Relaxed surfaces of AlSc3O6 (Ia-3)

Miller indices refer to the conventional cell with roughly a = 9.6 Å. A slab's termination, or an adsorbate's site, needn't be the most stable one. Unless it was free, the lattice is the bulk crystal's, which may come from another functional.

A (111) slab (16 Al, 96 O and 48 Sc atoms), relaxed in r2SCAN+rVV10:
160
Lattice="13.5533 0 0 6.7766 11.7375 0 0 0 25.148" pbc="T T F"
O 13.54 1.747 7.472
O 8.296 10.876 7.472
O 18.824 10.852 7.472
O 3.426 1.784 7.763
O 10.295 2.075 7.763
O 6.609 7.878 7.763
O 6.536 1.899 7.892
O 8.641 4.711 7.892
O 5.154 5.128 7.892
O 11.49 4.729 8.042
O 17.266 7.586 8.042
O 11.904 11.16 8.042
Al 0 0 8.245
Sc 8.446 2.673 8.201
Sc 4.868 3.086 8.201
Sc 7.015 5.978 8.201
Sc 10.534 0.129 8.319
Sc 1.621 2.55 8.319
Sc 8.175 9.059 8.319
Sc 12.067 2.774 8.493
Sc 18.671 9.063 8.493
Sc 9.922 11.638 8.493
Al 6.659 0.181 8.616
Al 10.067 5.676 8.616
Al 3.604 5.88 8.616
Sc 13.167 5.674 8.742
Sc 15.609 8.566 8.742
Sc 11.884 9.235 8.742
O 15.012 6.567 8.812
O 11.734 7.191 8.812
O 13.914 9.717 8.812
O 8.462 0.574 8.917
O 3.043 4.123 8.917
O 8.825 7.041 8.917
O 13.824 3.775 9.289
O 9.911 9.615 9.289
O 16.925 10.084 9.289
O 12.073 0.836 9.408
O 1.464 0.864 9.408
O 6.792 10.038 9.408
O 5.311 3.032 10.199
O 8.272 3.084 10.199
O 6.747 5.622 10.199
O 6.451 0.111 10.453
O 10.231 5.531 10.453
O 3.647 6.095 10.453
O 11.755 3.254 10.701
O 18.411 8.553 10.701
O 10.494 11.668 10.701
O 13.198 5.788 10.757
O 15.495 8.536 10.757
O 11.967 9.151 10.757
Sc 8.22 1.118 10.98
Sc 3.634 4.06 10.98
Sc 15.188 6.498 10.975
Sc 8.475 6.56 10.98
Sc 11.587 7.073 10.975
Sc 13.885 9.904 10.975
Al 6.777 3.912 11.197
Al 13.504 3.864 11.187
Al 10.147 9.848 11.187
Al 17.009 9.763 11.187
Sc 1.952 0.799 11.388
Sc 5.04 1.292 11.43
Sc 11.885 1.291 11.388
Sc 9.914 3.719 11.43
Sc 5.376 6.727 11.43
Sc 6.493 9.647 11.388
O 13.841 2.021 11.639
O 8.383 10.478 11.639
O 18.436 10.976 11.639
O 15.287 4.55 11.682
O 9.85 7.961 11.682
O 15.522 10.964 11.682
O 9.872 1.719 12.032
O 3.33 2.328 12.032
O 7.128 7.69 12.032
O 6.801 2.228 12.17
O 5.306 4.734 12.17
O 8.223 4.775 12.17
O 12.107 6.962 12.978
O 15.024 7.004 12.978
O 13.529 9.509 12.978
O 13.202 4.048 13.117
O 17 9.409 13.117
O 10.458 10.018 13.117
O 1.894 0.761 13.509
O 4.808 0.773 13.466
O 11.947 1.26 13.509
O 10.48 3.777 13.466
O 5.042 7.187 13.466
O 6.489 9.717 13.509
Sc 14.954 5.011 13.718
Sc 10.416 8.019 13.718
Sc 15.29 10.445 13.718
Sc 13.837 2.091 13.76
Sc 8.445 10.446 13.76
Sc 18.377 10.938 13.76
Al 10.182 1.889 13.961
Al 3.321 1.975 13.961
Al 13.553 7.825 13.951
Al 6.826 7.874 13.961
Sc 6.445 1.834 14.173
Sc 8.743 4.664 14.173
Sc 5.142 5.239 14.173
Sc 11.855 5.177 14.168
Sc 16.695 7.678 14.168
Sc 12.11 10.62 14.168
O 9.836 0.07 14.447
O 8.363 2.586 14.391
O 1.919 3.184 14.447
O 4.835 3.202 14.391
O 7.132 5.95 14.391
O 8.575 8.484 14.447
O 16.683 5.643 14.695
O 10.099 6.206 14.695
O 13.879 11.626 14.695
O 13.583 6.116 14.949
O 12.058 8.654 14.949
O 15.018 8.706 14.949
O 13.537 1.7 15.74
O 8.256 10.901 15.74
O 18.866 10.874 15.74
O 3.405 1.653 15.859
O 10.419 2.122 15.859
O 6.506 7.962 15.859
O 11.504 4.696 16.231
O 17.287 7.615 16.231
O 11.868 11.164 16.231
O 6.416 2.02 16.336
O 8.596 4.546 16.336
O 5.318 5.171 16.336
Sc 8.446 2.503 16.406
Sc 4.721 3.171 16.406
Sc 7.163 6.063 16.406
Al 16.726 5.858 16.532
Al 10.263 6.061 16.532
Al 13.671 11.556 16.532
Sc 10.408 0.1 16.655
Sc 1.659 2.674 16.655
Sc 8.263 8.964 16.655
Sc 12.155 2.679 16.829
Sc 18.709 9.187 16.829
Sc 9.796 11.609 16.829
Al 0 0 16.903
Sc 13.315 5.759 16.947
Sc 15.462 8.651 16.947
Sc 11.884 9.065 16.947
O 8.426 0.577 17.106
O 3.064 4.151 17.106
O 8.84 7.009 17.106
O 15.176 6.61 17.256
O 11.689 7.027 17.256
O 13.794 9.838 17.256
O 13.721 3.859 17.385
O 10.035 9.663 17.385
O 16.904 9.953 17.385
O 1.506 0.885 17.676
O 12.034 0.862 17.676
O 6.79 9.991 17.676

A (332) slab (20 Al, 120 O and 60 Sc atoms), relaxed in r2SCAN+rVV10 with the first 84 atoms held:
200
Lattice="13.5533 0 0 0 15.8926 0 0 0 26.103" pbc="T T F"
Sc 5.082 3.953 10.982
Sc 11.859 3.953 10.982
O 11.618 15.332 11.042
O 5.165 15.851 11.016
Sc 7.043 0.836 11.091
Sc 1.96 3.498 11.062
O 0.285 4.72 11.077
O 5.284 7.474 11.128
O 8.229 7.542 11.116
O 13.514 12.341 11.098
O 8.673 15.365 11.102
O 3.428 12.27 11.248
O 10.45 12.823 11.151
Al 3.388 0.722 11.332
Al 10.165 0.722 11.332
O 3.349 5.068 11.416
O 9.88 4.514 11.514
O 12.101 9.795 11.548
O 1.492 9.863 11.536
Sc 13.287 0.609 11.573
O 1.611 1.486 11.648
O 8.712 2.006 11.622
O 11.657 1.972 11.563
O 6.816 4.997 11.566
O 6.492 12.617 11.588
Sc 4.816 13.839 11.602
Sc 1.694 13.385 11.682
Sc 8.471 13.385 11.682
O 5 10.106 11.966
Sc 10.431 10.949 12.113
Sc 12.125 13.612 12.084
O 13.229 6.976 12.184
O 3.064 14.867 12.158
Al 0 10.836 12.354
Al 6.777 10.836 12.354
O 10.489 6.804 12.549
O 0.324 14.695 12.523
Sc 1.428 8.06 12.624
Sc 3.122 10.722 12.595
O 8.554 11.566 12.742
Sc 5.082 8.287 13.025
Sc 11.859 8.287 13.025
O 6.737 0.782 13.142
O 1.896 3.807 13.145
O 4.841 3.773 13.085
O 11.942 4.293 13.059
Sc 0.266 5.17 13.134
Sc 8.737 7.833 13.105
O 7.061 9.055 13.12
O 3.673 1.265 13.194
O 12.061 11.809 13.171
O 1.453 11.876 13.159
O 10.205 0.712 13.292
Al 3.388 5.057 13.375
Al 10.165 5.057 13.375
O 10.125 9.402 13.459
O 13.268 1.059 13.631
Sc 11.593 2.281 13.645
Sc 6.51 4.943 13.616
O 4.881 6.306 13.606
O 3.104 8.849 13.557
O 0.04 9.331 13.609
O 5.324 14.13 13.592
O 8.269 14.197 13.58
Sc 1.694 1.826 13.726
Sc 8.471 1.826 13.726
O 8.388 5.821 13.692
O 1.936 6.34 13.666
O 11.776 14.44 14.009
Sc 5.349 2.054 14.127
O 9.841 3.309 14.201
O 6.452 11.311 14.227
Sc 3.655 15.284 14.156
Al 0 15.17 14.397
Al 6.777 15.17 14.397
O 7.101 3.137 14.567
O 3.713 11.139 14.593
Sc 9.899 15.057 14.638
Sc 8.204 12.394 14.667
O 1.777 0.008 14.785
O 11.618 8.108 15.128
O 5.165 8.627 15.102
Sc 5.082 12.621 15.068
Sc 11.859 12.621 15.068
O 1.493 1.061 7.503
O 12.072 1.061 7.536
O 5.126 1.626 7.974
Sc 10.569 2.205 8.211
O 8.447 2.671 8.336
O 13.348 14.056 8.255
Al 0.005 1.956 8.459
Sc 3.032 1.995 8.503
Al 6.815 1.998 8.51
O 10.462 13.873 8.568
Sc 1.392 15.25 8.559
Sc 11.879 15.347 8.834
O 1.784 10.964 8.927
O 11.91 11.41 8.856
O 7.102 0.223 8.955
Sc 0.189 12.267 9.044
Sc 5.058 15.611 9.009
O 1.398 3.016 9.089
O 12.117 3.045 9.067
O 6.735 8.068 9.064
O 4.704 11.116 9.07
Sc 8.827 14.958 9.112
O 10.201 8.132 9.334
O 3.523 8.453 9.28
O 10.139 0.669 9.393
O 13.301 8.211 9.431
Al 10.358 12.263 9.42
O 5.109 13.701 9.449
O 3.105 0.174 9.473
O 5.273 5.43 9.534
O 8.288 5.568 9.499
Al 3.193 11.978 9.459
O 8.257 13.035 9.535
O 2.06 13.447 9.487
O 0.059 0.483 9.575
Sc 1.634 9.006 9.636
Sc 11.655 9.428 9.558
Sc 6.415 12.124 9.617
Sc 8.401 8.972 9.744
Sc 5.289 9.24 9.914
O 11.837 5.853 10.042
Al 6.775 6.482 10.149
Sc 3.748 6.613 10.138
O 9.813 10.618 10.068
O 6.51 2.591 10.187
Sc 9.953 6.403 10.438
Al 13.435 6.566 10.442
O 3.721 2.433 10.507
Sc 8.232 3.858 10.472
O 7.063 10.382 10.494
O 1.708 7.151 10.661
Sc 1.978 12.1 15.129
O 5.289 0.239 15.239
O 8.214 0.312 15.225
O 13.53 5.056 15.17
O 10.42 5.575 15.242
Sc 7.051 9.476 15.181
O 0.312 13.346 15.168
O 3.44 5.003 15.283
O 8.659 8.085 15.288
O 3.323 13.707 15.42
Al 3.401 9.271 15.462
Al 10.165 9.337 15.47
O 9.897 13.156 15.519
O 1.489 2.591 15.61
O 12.081 2.559 15.613
Sc 4.718 6.601 15.593
O 8.726 10.682 15.644
O 6.454 5.536 15.727
Sc 8.474 6.049 15.719
Sc 13.274 9.226 15.725
O 1.658 10.109 15.733
O 11.609 10.667 15.669
O 6.83 13.67 15.683
Sc 1.678 6.152 15.86
O 5.1 2.93 16.107
Sc 12.187 6.234 16.101
O 3.063 7.6 16.125
O 13.256 15.594 16.246
Sc 10.407 3.698 16.333
Al 6.901 3.405 16.354
O 0.226 7.458 16.434
Sc 3.021 3.46 16.578
Al 0.006 3.616 16.597
O 10.504 15.388 16.639
Sc 1.472 0.845 16.829
O 8.438 4.267 16.754
Sc 11.921 1.122 16.983
Sc 5.106 1.002 17.141
O 4.781 12.484 17.135
Sc 0.343 13.854 17.115
Sc 8.692 0.622 17.205
O 1.517 4.597 17.228
O 12.042 4.583 17.231
O 6.763 9.632 17.196
O 12 13.051 17.228
O 1.948 12.396 17.309
Al 10.048 13.701 17.29
Al 3.441 13.864 17.254
O 7.019 1.823 17.353
O 10.124 1.975 17.416
O 10.147 9.461 17.413
O 3.672 9.879 17.379
O 3.254 1.626 17.454
O 0.016 2.028 17.671
O 13.364 10.161 17.748
Sc 1.776 10.456 17.676
Sc 8.515 10.656 17.697
Sc 11.515 10.961 17.667
Sc 6.588 13.691 17.729
O 2.017 14.897 17.66
O 4.895 14.914 17.806
Sc 5.381 10.741 17.946
O 8.444 14.556 17.88
O 9.827 12.117 18.124
O 6.954 11.893 18.54

A (110) slab (8 Al, 48 O and 24 Sc atoms), relaxed in r2SCAN+rVV10 with the first 34 atoms held:
80
Lattice="8.2997 0 0 -2.7666 7.825 0 0 0 27.3499" pbc="T T F"
O 3.705 5.172 11.022
Sc 7.134 1.286 11.105
Sc 1.601 5.198 11.105
O 0.874 7.174 11.188
O 0.874 0.743 11.346
O 1.828 3.147 11.307
Sc 3.932 3.088 11.371
Sc 6.699 4.066 12.532
O 6.078 6.079 12.514
O 3.641 7.733 12.474
O 3.311 1.605 12.759
Al 1.383 1.956 12.799
O -0.544 2.308 12.838
Al 4.15 5.869 12.799
O 4.659 4.004 13.123
O 2.222 5.659 13.084
Sc 1.601 7.671 13.065
Sc 7.134 0.824 14.227
O 0.939 0.766 14.291
O 1.892 3.17 14.251
O -0.874 4.564 14.41
Sc 3.932 2.627 14.493
Sc -1.601 6.539 14.493
O 4.594 6.566 14.576
O 5.124 0.884 14.734
O 0.409 7.009 14.695
Sc 1.166 5.044 14.759
O 7.361 2.025 15.902
Sc 1.166 2.11 15.921
O 4.989 3.771 15.863
O 2.357 6.125 16.148
Al 4.15 0 16.187
O 3.176 1.7 16.227
Al -1.383 3.912 16.187
O 4.617 0.657 7.629
O 3.574 4.673 7.623
O 4.963 7.329 7.627
Sc 1.548 4.601 7.66
O -0.439 4.798 7.837
Sc -1.562 6.455 7.844
Sc 3.963 2.601 7.865
O 1.868 2.701 7.873
Sc 6.588 1.133 8.042
O 5.862 3.047 8.102
O -0.542 7.655 9.027
O 1.801 5.934 9.138
Sc 3.954 6.025 9.061
O -0.409 2.22 9.381
Al 6.909 3.865 9.363
Al 1.376 7.822 9.376
O 5.965 5.586 9.452
O 6.038 0.149 9.725
Sc 1.571 1.792 9.673
O 3.682 1.836 9.753
O 5.943 3.005 10.904
O -0.41 4.729 10.885
Sc -1.153 6.691 10.872
Sc 4.376 5.685 16.372
O 0.566 4.057 16.545
O -1.807 5.785 16.495
Sc 4.326 2.74 17.642
O 5.103 0.81 17.663
O 0.905 1.169 17.724
O 0.408 6.9 17.755
Sc 7.105 1.258 17.882
O 6.427 3.279 17.941
Sc 1.596 5.181 17.994
O 4.638 7.044 17.974
O 3.582 4.627 18.051
Sc -1.612 6.933 18.332
O 3.219 2.142 19.21
Al 4.129 5.866 19.24
Sc 3.87 0.162 19.323
O 0.882 3.775 19.321
Al 1.369 1.887 19.353
O 2.499 6.447 19.648
Sc -1.07 3.715 19.678
O 5.81 5.398 19.687
O -0.592 1.792 19.796
O 1.899 0.161 19.905
